Relaxed point defects in TlSbP2S6 (P21)

Each is one defect in a periodic cell, named by the atoms that it adds and removes. Nearby atoms may have rearranged, and its site needn't be the most stable one. Unless it was free, the lattice is the bulk crystal's, which may come from another functional.

One Tl vacancy (P12S36Sb6Tl5, charge -1), loosely relaxed in r2SCAN+rVV10:
59
Lattice="6.5916 7.6665 0.0475 6.3327 0 9.6407 6.8505 -7.6665 -9.5458" pbc="T T T"
P 8.779 -3.741 -7.701
S 6.294 -6.057 -7.143
S 10.451 -3.152 -6.637
S 9.481 -6.885 -6.444
P 8.051 -5.44 -6.426
Sb 8.807 -2.19 -4.907
S 12.217 -0.703 -4.914
S 7.867 -4.539 -4.555
Sb 11.272 1.654 -4.608
Sb 11.202 -6.02 -4.521
S 3.974 -3.034 -3.087
P 5.4 -1.565 -3.095
S 10.555 -3.025 -3.013
P 11.992 -1.578 -3.04
S 16.176 0.644 -2.764
S 9.593 0.684 -2.823
S 7.113 -2.232 -2.323
S 13.71 -2.233 -2.274
S 6.041 1.505 -2.153
S 12.654 -6.172 -2.105
S 12.67 1.505 -2.122
P 4.644 0.076 -1.785
P 11.256 0.099 -1.772
P 17.862 0.075 -1.701
Tl 11.973 -3.845 0.017
S 4.385 -0.593 0.026
Tl 11.92 3.898 0.006
Tl 5.356 3.955 -0.046
S 8.771 -4.377 0.069
S 15.367 -4.363 0.113
S 11.009 -0.574 0.055
S 17.571 -0.585 0.117
Tl 7.802 0.06 0.125
S 8.766 3.261 0.067
Tl 14.43 0.05 0.167
P 8.519 -3.725 1.902
P 8.522 3.929 1.894
S 7.162 5.376 2.242
S 7.1 -2.33 2.255
S 13.709 -2.326 2.327
S 6.055 1.62 2.409
S 12.656 1.602 2.456
S 10.206 4.497 2.946
S 10.183 -3.137 2.956
S 9.229 0.788 3.147
S 15.838 0.812 3.177
P 7.79 2.241 3.165
P 14.38 2.249 3.211
S 5.342 -0.685 4.628
Sb 8.538 5.476 4.638
Sb 8.521 -2.186 4.736
S 11.967 -0.681 4.685
S 7.609 3.107 5.038
Sb 10.935 1.639 5.088
S 14.17 3.115 5.081
P 11.747 6.082 6.538
S 10.307 4.635 6.562
S 9.304 0.665 6.8
S 13.484 5.459 7.285

One Sb vacancy (P12S36Sb5Tl6, charge -1), loosely relaxed in r2SCAN+rVV10:
59
Lattice="6.5916 7.6665 0.0475 6.3327 0 9.6407 6.8505 -7.6665 -9.5458" pbc="T T T"
P 8.676 -4.024 -8.054
S 6.226 -6.283 -7.198
S 10.029 -2.95 -7.097
P 7.977 -5.572 -6.566
S 12.187 -0.808 -4.826
Sb 10.648 -5.744 -4.695
S 8.052 -4.724 -4.747
Sb 11.302 1.561 -4.537
S 3.988 -2.999 -3.034
P 5.491 -1.577 -3.04
P 12.035 -1.59 -2.916
S 10.591 -2.995 -2.737
S 9.658 0.717 -2.725
S 16.105 0.771 -2.675
S 7.123 -2.293 -2.223
S 13.801 -2.221 -2.191
S 6.019 1.561 -2.121
S 12.745 1.508 -1.995
S 12.627 -5.986 -1.787
P 4.678 0.085 -1.801
P 11.317 0.124 -1.681
P 17.815 0.2 -1.654
Tl 11.767 -3.76 -0.431
S 4.415 -0.583 0.025
Tl 11.952 3.936 0.04
S 11.02 -0.601 0.138
S 17.462 -0.627 0.091
Tl 1.202 -0.146 0.063
Tl 7.834 0.128 0.097
S 8.778 3.388 0.076
Tl 5.212 3.935 0.07
S 9.146 -4.452 0.214
Tl 14.38 -0.073 0.347
S 13.265 -2.876 1.475
P 8.528 3.978 1.927
P 8.694 -3.704 2.029
S 7.253 -2.322 2.171
S 7.078 5.327 2.345
S 6.107 1.673 2.383
S 12.706 1.708 2.506
S 2.672 0.681 2.973
S 10.207 4.61 2.957
S 10.299 -3.126 3.125
S 9.27 0.825 3.12
P 7.821 2.276 3.182
P 14.445 2.28 3.304
S 15.774 0.744 3.373
S 12.076 -0.67 4.742
S 5.427 -0.38 4.694
Sb 8.561 5.487 4.721
Sb 8.573 -2.141 4.866
Sb 10.994 1.619 5.025
S 7.66 3.113 5.076
S 14.187 3.178 5.155
P 11.779 6.301 6.495
S 10.389 4.8 6.555
S 9.343 0.605 6.735
S 13.481 5.578 7.288
S 8.629 2.795 9.409

One Sb vacancy (P12S36Sb5Tl6, charge -3), loosely relaxed in r2SCAN+rVV10:
59
Lattice="6.5916 7.6665 0.0475 6.3327 0 9.6407 6.8505 -7.6665 -9.5458" pbc="T T T"
P 8.785 -3.776 -7.658
S 6.259 -6.15 -7.279
S 10.511 -3.343 -6.739
S 9.437 -6.922 -6.494
P 7.946 -5.455 -6.442
S 12.322 -0.675 -4.864
Sb 11.108 -5.923 -4.75
S 7.649 -4.755 -4.59
Sb 11.684 1.735 -4.436
S 3.956 -3.022 -3.08
S 10.637 -3.03 -3.02
P 12.027 -1.65 -3.017
P 5.411 -1.572 -3.038
S 9.68 0.703 -2.77
S 16.157 0.757 -2.842
S 13.845 -2.178 -2.281
S 12.672 -6.159 -2.178
S 7.042 -2.279 -2.199
S 6.038 1.521 -2.088
S 12.743 1.461 -2.025
P 4.635 0.098 -1.787
P 17.83 0.14 -1.817
P 11.285 0.042 -1.74
Tl 12.035 -3.828 -0.031
S 4.348 -0.567 0.037
S 17.544 -0.554 0.008
Tl 7.949 0.004 0.004
Tl 1.165 0.084 0.02
S 15.291 -4.547 0.121
S 8.747 -4.344 0.088
S 11.068 -0.61 0.109
S 8.742 3.309 0.064
Tl 5.107 3.881 0.137
Tl 11.931 3.884 0.061
Tl 14.442 -0.039 0.393
P 8.505 -3.71 1.924
P 8.501 3.969 1.895
S 13.705 -2.379 2.169
S 7.11 -2.281 2.254
S 7.071 5.344 2.255
S 6.11 1.564 2.373
S 12.617 1.68 2.536
S 10.16 4.562 2.941
S 10.183 -3.099 2.955
S 9.269 0.83 3.147
S 15.806 0.824 3.234
P 7.805 2.263 3.16
P 14.422 2.244 3.251
S 5.341 -0.67 4.57
Sb 8.541 -2.173 4.731
S 12.052 -0.683 4.739
Sb 8.471 5.533 4.754
Sb 11.033 1.628 5.029
S 7.555 3.132 5.02
S 14.159 3.171 5.102
S 10.291 4.657 6.532
P 11.71 6.128 6.469
S 9.316 0.681 6.775
S 13.416 5.474 7.273

One Sb vacancy (P12S36Sb5Tl6, charge -5), loosely relaxed in r2SCAN+rVV10:
59
Lattice="6.5916 7.6665 0.0475 6.3327 0 9.6407 6.8505 -7.6665 -9.5458" pbc="T T T"
P 8.748 -3.764 -7.659
S 6.241 -6.083 -7.306
S 10.548 -3.3 -6.797
S 9.5 -6.856 -6.501
P 7.971 -5.494 -6.443
S 12.343 -0.568 -4.877
Sb 10.636 -5.124 -4.85
S 7.604 -4.821 -4.563
Sb 11.705 1.913 -4.504
S 3.964 -3.03 -3.098
S 10.55 -2.891 -3.066
P 11.988 -1.522 -3.062
P 5.42 -1.628 -3.048
S 16.219 0.663 -2.794
S 9.446 0.646 -2.575
S 13.761 -2.166 -2.296
S 7.087 -2.287 -2.232
S 6.052 1.488 -2.07
S 12.591 1.566 -2.056
S 12.741 -6.232 -1.96
P 4.659 0.057 -1.802
P 17.878 0.076 -1.804
P 11.163 0.109 -1.747
Tl 12.016 -3.804 -0.053
S 17.555 -0.727 0.016
S 4.365 -0.592 0.03
Tl 7.988 0.029 0.002
Tl 11.935 3.929 -0.013
S 15.314 -4.522 0.134
S 8.77 -4.369 0.056
S 11.152 -0.588 0.108
Tl 1.141 0.01 0.086
S 8.837 3.302 0.122
Tl 5.227 3.829 0.117
Tl 14.515 0.01 0.215
P 8.553 -3.763 1.912
P 8.561 3.958 1.957
S 7.129 -2.328 2.217
S 13.728 -2.328 2.172
S 6.202 1.53 2.327
S 7.097 5.296 2.291
S 12.553 1.689 2.477
S 10.167 -3.125 2.96
S 10.219 4.581 2.984
S 9.287 0.779 3.168
S 15.712 0.753 3.155
P 7.832 2.236 3.167
P 14.375 2.194 3.19
S 5.591 -0.885 4.639
Sb 8.192 -2.145 4.66
S 12.073 -0.689 4.744
Sb 8.547 5.49 4.871
Sb 11.024 1.595 4.998
S 7.62 3.085 5.052
S 14.121 3.104 5.065
P 11.821 6.058 6.511
S 10.329 4.61 6.581
S 9.334 0.647 6.77
S 13.481 5.329 7.385

One Sb vacancy (P12S36Sb5Tl6, charge -2, atomic moments summing to 0.7 μB), loosely relaxed in r2SCAN+rVV10:
59
Lattice="6.5916 7.6665 0.0475 6.3327 0 9.6407 6.8505 -7.6665 -9.5458" pbc="T T T"
P 8.847 -3.933 -7.881
S 6.244 -6.114 -7.225
S 10.462 -3.271 -6.893
P 8.016 -5.528 -6.543
S 12.228 -0.742 -4.858
S 8.08 -4.707 -4.689
Sb 10.582 -5.621 -4.646
Sb 11.282 1.585 -4.525
S 3.925 -3.005 -3.059
P 5.413 -1.589 -3.043
P 11.988 -1.637 -2.982
S 10.537 -2.984 -2.864
S 9.636 0.69 -2.756
S 16.1 0.719 -2.669
S 7.053 -2.298 -2.232
S 13.772 -2.219 -2.236
S 6.035 1.507 -2.109
S 12.713 1.499 -2.084
S 12.627 -6.074 -1.937
P 4.639 0.079 -1.794
P 11.309 0.088 -1.722
P 17.841 0.139 -1.712
S 15.433 -4.692 -0.058
Tl 11.946 -3.747 -0.138
S 4.371 -0.586 0.033
Tl 1.155 -0.034 0.017
Tl 5.277 3.885 0.042
Tl 11.957 3.9 0.025
S 8.883 -4.348 0.145
S 11.058 -0.555 0.123
S 17.526 -0.645 0.079
Tl 7.836 0.049 0.114
S 8.805 3.32 0.082
Tl 14.458 0.048 0.22
S 13.722 -2.532 1.901
P 8.544 3.963 1.918
P 8.558 -3.692 1.977
S 7.118 -2.309 2.263
S 7.109 5.331 2.282
S 6.125 1.622 2.356
S 12.659 1.663 2.517
S 10.203 -3.089 3.029
S 2.652 0.69 3.002
S 10.22 4.568 2.959
S 9.264 0.812 3.144
P 7.811 2.266 3.163
S 15.779 0.771 3.289
P 14.407 2.27 3.278
S 12.032 -0.699 4.731
S 5.365 -0.521 4.654
Sb 8.58 5.474 4.747
Sb 8.492 -2.14 4.799
Sb 10.994 1.61 5.028
S 7.601 3.116 5.045
S 14.175 3.151 5.139
P 11.751 6.214 6.466
S 10.358 4.701 6.55
S 9.314 0.655 6.764
S 13.46 5.525 7.285

One Sb vacancy (P12S36Sb5Tl6, charge -4, atomic moments summing to 0.5 μB), loosely relaxed in r2SCAN+rVV10:
59
Lattice="6.5916 7.6665 0.0475 6.3327 0 9.6407 6.8505 -7.6665 -9.5458" pbc="T T T"
P 8.755 -3.778 -7.675
S 6.191 -6.109 -7.315
S 10.515 -3.354 -6.722
S 9.424 -6.847 -6.481
P 7.889 -5.465 -6.475
S 12.332 -0.617 -4.869
Sb 10.695 -5.331 -4.786
S 7.561 -4.74 -4.618
Sb 11.645 1.807 -4.462
S 3.954 -3.016 -3.099
S 10.575 -2.932 -3.02
P 5.405 -1.602 -3.047
P 12.019 -1.576 -3.036
S 16.191 0.661 -2.796
S 9.629 0.736 -2.704
S 13.797 -2.179 -2.28
S 7.064 -2.266 -2.213
S 6.041 1.504 -2.076
S 12.717 1.517 -2.05
S 12.716 -6.205 -2.031
P 4.642 0.072 -1.791
P 17.879 0.081 -1.817
P 11.27 0.096 -1.734
Tl 12.009 -3.82 -0.063
S 17.563 -0.679 0.012
S 4.355 -0.584 0.039
Tl 1.131 0.009 0.03
Tl 7.97 0.053 -0.021
Tl 11.934 3.903 -0.014
S 15.308 -4.536 0.12
S 8.781 -4.37 0.075
S 11.111 -0.581 0.109
S 8.815 3.304 0.099
Tl 5.195 3.832 0.143
Tl 14.541 0 0.263
P 8.544 -3.733 1.915
P 8.55 3.953 1.936
S 13.741 -2.331 2.14
S 7.125 -2.299 2.204
S 6.184 1.526 2.32
S 7.108 5.314 2.282
S 12.604 1.66 2.485
S 10.153 -3.096 2.987
S 10.218 4.554 2.971
S 9.285 0.792 3.166
S 15.775 0.812 3.237
P 7.82 2.236 3.155
P 14.391 2.233 3.219
S 5.538 -0.881 4.625
Sb 8.242 -2.102 4.659
S 12.084 -0.686 4.741
Sb 8.582 5.464 4.836
Sb 11.03 1.599 5.022
S 7.577 3.096 5.032
S 14.101 3.159 5.071
P 11.799 6.053 6.499
S 10.322 4.596 6.603
S 9.321 0.669 6.779
S 13.46 5.354 7.39

One P vacancy (P11S36Sb6Tl6, charge +1), loosely relaxed in r2SCAN+rVV10:
59
Lattice="6.5916 7.6665 0.0475 6.3327 0 9.6407 6.8505 -7.6665 -9.5458" pbc="T T T"
P 8.748 -3.784 -7.737
S 10.394 -3.259 -6.655
S 9.511 -6.856 -6.398
S 7.965 -5.552 -6.423
Sb 8.764 -2.241 -4.921
S 12.052 -0.598 -4.944
S 7.716 -4.581 -4.615
Sb 11.316 -5.98 -4.516
Sb 10.948 1.713 -4.409
S 3.898 -3.016 -3.074
S 10.544 -3.03 -3.062
P 5.387 -1.623 -3.147
P 11.945 -1.53 -3.108
S 9.448 0.627 -2.714
S 16.216 0.763 -2.725
S 7.109 -2.341 -2.424
S 13.682 -2.138 -2.341
S 6.09 1.474 -2.199
S 12.736 -6.192 -2.124
S 12.52 1.539 -2.105
P 4.698 0.056 -1.838
P 11.194 0.06 -1.733
P 17.872 0.116 -1.691
Tl 11.869 -3.747 -0.143
Tl 5.333 3.863 -0.066
S 8.716 -4.374 0.025
S 4.451 -0.597 0.002
Tl 1.314 -0.135 -0.01
Tl 11.871 3.898 0.017
S 15.328 -4.534 0.13
S 10.989 -0.642 0.083
S 8.718 3.292 0.066
S 17.644 -0.523 0.151
Tl 7.777 0.054 0.178
Tl 14.422 0.094 0.161
P 8.484 -3.74 1.865
P 8.484 3.934 1.906
S 13.64 -2.446 2.272
S 7.073 -2.338 2.266
S 7.058 5.319 2.292
S 6.04 1.62 2.448
S 12.578 1.643 2.453
S 10.166 -3.149 2.9
S 10.168 4.539 2.927
S 9.227 0.789 3.124
S 15.764 0.785 3.178
P 7.789 2.243 3.185
P 14.336 2.241 3.178
Sb 8.515 -2.177 4.636
S 5.319 -0.693 4.633
S 11.927 -0.721 4.638
Sb 8.541 5.49 4.688
Sb 10.96 1.629 5.016
S 7.635 3.109 5.056
S 14.218 3.099 5.065
S 10.266 4.651 6.587
P 11.703 6.098 6.554
S 9.34 0.638 6.781
S 13.429 5.42 7.295

One P vacancy (P11S36Sb6Tl6, charge -1), loosely relaxed in r2SCAN+rVV10:
59
Lattice="6.5916 7.6665 0.0475 6.3327 0 9.6407 6.8505 -7.6665 -9.5458" pbc="T T T"
P 8.514 -3.702 -7.777
S 7.316 -5.127 -6.764
S 10.198 -3.433 -6.611
Sb 8.645 -2.164 -5.003
S 12.048 -0.618 -4.96
S 7.294 -4.308 -4.848
Sb 11.033 1.721 -4.443
S 3.957 -3.075 -3.051
S 10.467 -3.012 -3.114
P 5.397 -1.63 -3.116
P 11.898 -1.564 -3.106
S 9.452 0.726 -2.763
S 16.265 0.532 -2.743
S 7.137 -2.286 -2.388
S 13.599 -2.182 -2.314
S 6.007 1.478 -2.154
S 12.551 1.535 -2.162
S 12.697 -6.119 -1.889
P 4.661 0.019 -1.811
P 11.175 0.089 -1.786
P 17.953 0.089 -1.621
Tl 11.883 -3.68 -0.101
S 8.733 -4.314 0.016
S 4.393 -0.626 0.028
S 10.956 -0.553 0.046
Tl 14.528 0.151 0.012
Tl 5.234 3.86 -0.036
Tl 11.912 3.89 0.036
S 15.199 -4.385 0.06
Tl 7.757 0.056 0.118
S 8.794 3.161 0.108
S 17.604 -0.614 0.205
Tl 1.251 0.075 0.201
P 8.513 -3.716 1.867
P 8.555 3.787 1.954
S 13.776 -1.999 2.11
S 7.141 -2.285 2.276
S 7.162 5.241 2.31
S 6.078 1.532 2.439
S 12.62 1.627 2.424
S 10.218 -3.163 2.897
S 10.257 4.41 2.939
S 9.263 0.68 3.088
S 2.847 0.233 3.224
S 15.804 0.859 3.154
P 14.341 2.272 3.172
P 7.808 2.139 3.259
Sb 8.719 5.817 4.467
Sb 8.601 -2.19 4.644
S 11.891 -0.714 4.686
Sb 4.337 1.378 4.795
S 5.826 -0.699 4.873
Sb 10.734 1.646 5.049
S 14.152 3.149 5.05
S 7.781 2.918 5.09
S 10.449 4.701 6.542
P 11.928 6.064 6.716
S 9.269 0.553 6.829
S 13.569 5.357 7.601

One P vacancy (P11S36Sb6Tl6, charge -3), loosely relaxed in r2SCAN+rVV10:
59
Lattice="6.5916 7.6665 0.0475 6.3327 0 9.6407 6.8505 -7.6665 -9.5458" pbc="T T T"
P 8.236 -4.066 -7.821
S 6.925 -5.512 -7.324
S 10.066 -3.821 -6.711
Sb 8.758 -2.455 -4.906
S 12.271 -0.541 -4.949
Sb 10.326 -5.858 -4.66
Sb 11.391 1.857 -4.491
S 8.153 -4.689 -4.101
S 4.044 -3.017 -3.066
S 10.638 -2.895 -3.092
P 5.418 -1.538 -3.124
P 12.064 -1.443 -3.077
S 9.659 0.905 -2.877
S 16.128 0.32 -2.632
S 7.182 -2.073 -2.349
S 13.701 -2.132 -2.235
S 5.97 1.569 -2.126
S 12.727 1.591 -2.102
S 12.589 -6.13 -1.976
P 4.651 0.08 -1.81
P 11.275 0.206 -1.796
P 17.953 0.002 -1.696
S 15.215 -4.314 -0.055
Tl 11.814 -3.725 -0.073
Tl 11.954 3.971 -0.06
S 8.707 -4.332 0.038
S 4.409 -0.579 0.027
S 10.955 -0.462 0.009
Tl 5.127 3.879 0.005
Tl 7.73 0.146 0.099
Tl 1.192 0.229 0.141
S 8.85 3.199 0.082
S 17.663 -0.678 0.164
Tl 14.543 -0.011 0.243
P 8.563 -3.687 1.894
P 8.578 3.792 1.933
S 7.113 -2.278 2.229
S 13.647 -2.296 2.268
S 7.18 5.242 2.287
S 6.086 1.543 2.405
S 12.697 1.62 2.38
S 10.19 -3.058 2.904
S 10.273 4.449 2.918
S 9.252 0.673 3.102
S 2.744 0.211 3.191
P 7.79 2.139 3.209
P 14.376 2.307 3.192
S 15.881 0.934 3.253
Sb 8.698 5.791 4.462
Sb 8.187 -2.049 4.657
S 11.962 -0.592 4.704
S 5.733 -0.866 4.779
Sb 10.688 1.701 5.049
S 14.059 3.181 5.047
S 7.799 2.93 5.05
S 10.423 4.629 6.585
P 11.931 5.979 6.634
S 9.249 0.617 6.839
S 13.612 5.325 7.507

One P vacancy (P11S36Sb6Tl6, charge -5), loosely relaxed in r2SCAN+rVV10:
59
Lattice="6.5916 7.6665 0.0475 6.3327 0 9.6407 6.8505 -7.6665 -9.5458" pbc="T T T"
S 6.098 -5.887 -7.481
P 7.991 -4.7 -7.405
S 10.754 -3.545 -6.354
Sb 8.933 -2.448 -5.136
Sb 11.612 1.849 -5.143
S 12.325 -0.604 -4.938
Sb 10.471 -5.636 -4.784
S 8.261 -4.647 -4.204
S 3.987 -2.98 -3.059
P 5.381 -1.522 -3.062
P 12.04 -1.395 -2.978
S 10.59 -2.777 -2.854
S 16.1 0.342 -2.668
S 9.685 0.97 -2.738
S 7.1 -2.13 -2.28
S 13.741 -2.12 -2.257
S 5.944 1.592 -2.035
S 12.872 1.629 -2
S 12.56 -6.254 -1.901
P 4.632 0.098 -1.75
P 11.337 0.355 -1.794
P 17.85 -0.076 -1.709
Tl 11.915 -3.613 -0.125
Tl 7.981 0.11 -0.102
Tl 12.018 3.906 -0.097
S 8.794 -4.361 0.113
S 17.548 -0.842 0.123
S 4.352 -0.584 0.066
S 11.093 -0.383 0.051
Tl 1.088 -0.06 0.101
Tl 14.392 -0.071 0.128
S 8.852 3.237 0.091
S 14.89 -4.748 0.239
Tl 4.663 3.703 0.212
P 8.586 -3.667 1.943
P 8.604 3.794 1.951
S 7.166 -2.25 2.213
S 7.202 5.23 2.34
S 6.147 1.476 2.372
S 12.708 1.614 2.41
S 13.609 -2.699 2.517
S 10.295 4.475 2.926
S 10.189 -3.099 3.033
S 2.683 0.366 3.106
S 9.295 0.68 3.129
S 15.843 0.897 3.238
P 7.811 2.123 3.212
P 14.361 2.332 3.219
Sb 8.736 5.948 4.393
Sb 8.156 -2.081 4.831
S 5.606 -0.996 4.758
S 11.97 -0.552 4.776
S 7.775 2.915 5.044
Sb 10.665 1.723 5.093
S 14.035 3.153 5.087
P 11.816 5.897 6.635
S 10.338 4.537 6.663
S 9.23 0.656 6.885
S 13.578 5.285 7.434

One P vacancy (P11S36Sb6Tl6, charge -2, atomic moments summing to 0.7 μB), relaxed in r2SCAN+rVV10:
59
Lattice="6.5916 7.6665 0.0475 6.3327 0 9.6407 6.8505 -7.6665 -9.5458" pbc="T T T"
P 8.44 -4.107 -7.767
S 7.332 -5.725 -7.143
S 10.194 -3.706 -6.65
Sb 8.746 -2.43 -4.863
S 12.202 -0.585 -4.92
Sb 10.33 -5.814 -4.619
Sb 11.296 1.796 -4.435
S 8.176 -4.664 -4.057
S 3.98 -2.979 -3.091
P 5.388 -1.533 -3.14
S 10.604 -2.902 -3.012
P 12.04 -1.468 -3.043
S 9.622 0.852 -2.801
S 16.104 0.369 -2.603
S 7.137 -2.097 -2.357
S 13.717 -2.146 -2.246
S 6.018 1.574 -2.182
S 12.704 1.577 -2.068
S 12.621 -6.14 -2.034
P 4.659 0.123 -1.85
P 17.942 0.024 -1.716
P 11.277 0.175 -1.746
Tl 11.87 -3.797 -0.099
Tl 11.937 3.98 -0.08
S 8.734 -4.391 0.04
S 15.307 -4.308 -0.023
S 4.428 -0.53 -0.01
Tl 1.24 0.134 -0.021
Tl 5.232 3.903 -0.01
S 10.982 -0.528 0.052
Tl 7.752 0.155 0.106
S 8.817 3.271 0.062
S 17.702 -0.642 0.152
Tl 14.538 -0.087 0.29
P 8.549 -3.713 1.878
P 8.549 3.88 1.906
S 7.106 -2.293 2.187
S 7.139 5.302 2.28
S 13.588 -2.517 2.361
S 6.088 1.58 2.368
S 12.659 1.633 2.388
S 10.158 -3.078 2.923
S 10.236 4.531 2.91
S 9.234 0.752 3.108
S 2.614 0.356 3.177
P 7.776 2.214 3.176
P 14.352 2.301 3.197
S 15.827 0.894 3.292
Sb 8.187 -2.05 4.617
Sb 8.622 5.606 4.577
S 5.605 -0.837 4.698
S 11.967 -0.614 4.663
Sb 10.841 1.687 4.999
S 7.689 3.06 5.02
S 14.06 3.194 5.045
S 10.371 4.622 6.566
P 11.861 6.016 6.56
S 9.285 0.691 6.772
S 13.563 5.354 7.398

One P vacancy (P11S36Sb6Tl6, charge -4, atomic moments summing to 0.5 μB), relaxed in r2SCAN+rVV10:
59
Lattice="6.5916 7.6665 0.0475 6.3327 0 9.6407 6.8505 -7.6665 -9.5458" pbc="T T T"
P 8.321 -4.007 -7.872
S 7.037 -5.463 -7.391
S 10.121 -3.773 -6.707
Sb 8.788 -2.466 -4.856
S 12.173 -0.555 -4.932
Sb 10.342 -5.849 -4.669
Sb 11.377 1.897 -4.629
S 8.16 -4.722 -4.137
S 4.006 -3.006 -3.086
S 10.607 -2.937 -3.056
P 5.388 -1.546 -3.11
P 11.992 -1.424 -3.053
S 16.14 0.329 -2.639
S 9.378 0.673 -2.597
S 7.127 -2.148 -2.335
S 13.662 -2.116 -2.258
S 5.983 1.561 -2.084
S 12.57 1.594 -2.139
S 12.599 -6.114 -2
P 4.652 0.083 -1.792
P 11.126 0.191 -1.771
P 17.966 0.017 -1.7
S 15.327 -4.233 -0.103
Tl 11.969 3.924 -0.073
S 8.711 -4.327 0.046
Tl 11.834 -3.69 -0.041
S 4.385 -0.595 0.031
Tl 7.888 0.073 0.03
Tl 5.193 3.905 0.01
S 11.086 -0.498 0.085
Tl 1.218 0.292 0.11
S 8.858 3.195 0.096
S 17.676 -0.646 0.159
Tl 14.435 0.024 0.161
P 8.56 -3.695 1.908
P 8.59 3.803 1.94
S 7.122 -2.285 2.238
S 13.703 -2.257 2.218
S 7.197 5.264 2.289
S 6.107 1.546 2.393
S 12.678 1.626 2.395
S 10.198 -3.09 2.918
S 10.275 4.462 2.934
S 9.267 0.693 3.112
S 2.74 0.212 3.191
S 15.867 0.907 3.191
P 7.793 2.151 3.214
P 14.381 2.284 3.193
Sb 8.677 5.803 4.472
Sb 8.189 -2.077 4.69
S 11.98 -0.591 4.721
S 5.729 -0.872 4.767
Sb 10.723 1.692 5.041
S 7.788 2.948 5.052
S 14.075 3.156 5.055
S 10.437 4.629 6.601
P 11.931 5.99 6.627
S 9.263 0.636 6.834
S 13.63 5.349 7.485

One S vacancy (P12S35Sb6Tl6, charge +2), loosely relaxed in r2SCAN+rVV10:
59
Lattice="6.5916 7.6665 0.0475 6.3327 0 9.6407 6.8505 -7.6665 -9.5458" pbc="T T T"
P 9.092 -4.028 -7.695
S 6.291 -5.988 -7.187
S 10.317 -2.847 -6.78
S 9.439 -6.807 -6.397
P 7.981 -5.383 -6.35
S 12.21 -0.706 -4.936
S 7.682 -4.419 -4.574
Sb 11.131 1.608 -4.603
Sb 11.325 -6.001 -4.501
Sb 8.703 -2.007 -4.284
S 4.006 -3.054 -3.085
P 5.393 -1.59 -3.132
P 12.038 -1.561 -3.064
S 10.593 -3.061 -2.999
S 9.517 0.517 -2.853
S 16.189 0.702 -2.773
S 7.157 -2.242 -2.274
S 13.728 -2.246 -2.298
S 6.12 1.479 -2.205
S 12.679 -6.161 -2.125
S 12.551 1.522 -2.102
P 11.231 0.04 -1.754
P 4.7 0.093 -1.832
P 17.85 0.088 -1.72
Tl 5.436 3.889 -0.091
S 8.736 -4.385 0.041
Tl 11.818 -3.856 0.03
S 4.443 -0.56 0
S 15.209 -4.313 0.064
S 10.977 -0.649 0.057
S 17.607 -0.566 0.108
Tl 1.243 -0.057 0.09
Tl 14.43 0.137 0.116
S 8.751 3.285 0.057
Tl 11.839 3.859 0.08
Tl 7.817 0.104 0.21
P 8.518 -3.747 1.892
P 8.522 3.916 1.906
S 7.107 -2.348 2.287
S 7.118 5.325 2.272
S 6.051 1.627 2.442
S 12.635 1.608 2.457
S 10.197 -3.152 2.925
S 10.213 4.496 2.935
S 9.25 0.779 3.129
S 15.788 0.739 3.158
P 7.806 2.229 3.183
P 14.378 2.227 3.201
S 5.348 -0.686 4.622
Sb 8.522 -2.191 4.652
S 12.053 -0.744 4.654
Sb 8.6 5.457 4.688
Sb 11.023 1.639 5.012
S 7.641 3.104 5.051
S 14.249 3.08 5.082
P 11.744 6.087 6.538
S 10.33 4.612 6.56
S 9.371 0.648 6.736
S 13.477 5.451 7.297

One S vacancy (P12S35Sb6Tl6, charge +4), relaxed in r2SCAN+rVV10:
59
Lattice="6.5916 7.6665 0.0475 6.3327 0 9.6407 6.8505 -7.6665 -9.5458" pbc="T T T"
P 8.827 -3.601 -7.724
S 6.249 -5.837 -7.082
P 8.136 -5.515 -6.824
S 10.592 -3.063 -6.807
S 9.477 -6.86 -6.447
Sb 9.325 -1.501 -5.276
S 11.953 -0.691 -4.937
Sb 11.478 -5.848 -4.379
Sb 11.151 1.778 -4.306
S 10.443 -3.048 -3.078
P 11.91 -1.667 -3.059
S 3.703 -3.105 -3.044
P 5.24 -1.734 -2.978
S 9.494 0.657 -2.776
S 16.206 0.833 -2.831
S 13.696 -2.225 -2.388
S 12.667 -6.085 -2.123
S 6.008 1.382 -2.076
S 12.542 1.51 -2.107
S 6.777 -2.658 -2.027
P 4.571 0.024 -1.765
P 11.202 0.001 -1.746
P 17.804 0.165 -1.716
Tl 5.348 3.862 -0.067
S 8.751 -4.504 0.022
Tl 11.847 -3.715 0.035
Tl 1.135 -0.007 0.004
S 15.304 -4.227 0.064
S 4.266 -0.6 0.12
S 10.998 -0.638 0.082
S 17.585 -0.48 0.114
Tl 7.904 0.033 0.128
Tl 14.401 0.01 0.128
S 9.653 3.17 0.219
Tl 11.871 4.529 0.167
P 8.432 -3.822 1.824
S 6.925 -2.429 2.006
P 8.887 3.858 1.989
S 7.423 5.217 2.009
S 6.197 1.621 2.309
S 13.765 -2.263 2.456
S 12.568 1.452 2.509
S 9.986 -3.065 2.916
S 15.908 0.902 3.07
P 7.929 2.143 3.109
S 9.275 0.603 3.169
P 14.271 2.194 3.199
S 10.394 4.416 3.228
S 5.329 -0.629 4.632
Sb 8.563 5.406 4.787
Sb 8.353 -2.239 4.867
S 12.037 -0.888 4.866
Sb 10.967 1.498 5.03
S 7.694 3.011 4.994
S 14.055 3.027 5.078
P 11.685 6.163 6.532
S 10.26 4.693 6.635
S 9.255 0.569 6.799
S 13.406 5.465 7.316
